La3LuS4TeSe (P1)

La3LuS4TeSe was derived from Y2S2Se (Immm; itself a constructed crystal) by replacing 50% of the Se by Te in an ordered pattern, then replacing Y by Lu, then replacing 75% of the Lu by La in an ordered pattern.

How was it computed?
Structure relaxed by HSE06 in our DFT code. Relaxed separately: r2SCAN (our DFT code).

Computing times, on virtual CPUs of a shared AMD EPYC server
Method | k-points | One run
HSE06 (our DFT code) | 3×3×3 | 1.9 min on 2 CPUs
r2SCAN (our DFT code) | 5×4×5 | 4.4 min on 1 CPU
r2SCAN+D4+SOC (our DFT code) | 5×4×5 | 2 min on 6 CPUs
One run is the wall time to compute the 10-atom cell from scratch, at fixed geometry with those k-points, plus any analysis of its bands, orbitals and charges, which differs between methods. Semilocal runs correct the energies, forces and stresses of HSE06 (our DFT code) for a coarse k-mesh, and a single run's time leaves them out.

Spin-orbit coupling is left out of the properties listed below, though the crystal holds Te. The formation energy's elemental references include the S8 molecule. The HSE06 k-mesh is coarse, which can put its gap about 0.05 eV off.

Where are the atoms?
{"space_group": "P1 (No. 1)", "abc_angstrom": [6.967, 6.978, 7.752], "angles": [63.26, 83.69, 76.69], "sites": [["S", "1a", 0.2606, 0.0252, 0.4326], ["S", "1a", 0.7424, 0.5512, 0.4206], ["S", "1a", 0.2564, 0.467, 0.5841], ["S", "1a", 0.7465, 0.9452, 0.5947], ["Te", "1a", 0.2441, 0.73, 0.9897], ["Se", "1a", 0.745, 0.2683, 0.9891], ["Lu", "1a", 0.5046, 0.6587, 0.6704], ["La", "1a", 0.9939, 0.1708, 0.6838], ["La", "1a", 0.9993, 0.8511, 0.3161], ["La", "1a", 0.5072, 0.3324, 0.319]]}

What is known of its stability?
At 0 K, HSE06 finds no imaginary vibration at the zone centre. Its HSE06 energy of mixing from Lu4S4TeSe and La4S4TeSe in the C2/m structure is +20 meV/atom.

What does the calculation predict?
Property | HSE06 | r2SCAN
Band gap (eV) | 2.75 | 2.31
Formation energy (eV/atom) | −2.218 | −2.279
Volume per atom (Å³) | 32.75 | 32.78

In HSE06 the gap is indirect. PBEsol in the program GPAW has no result, as it didn't converge within the allowed steps.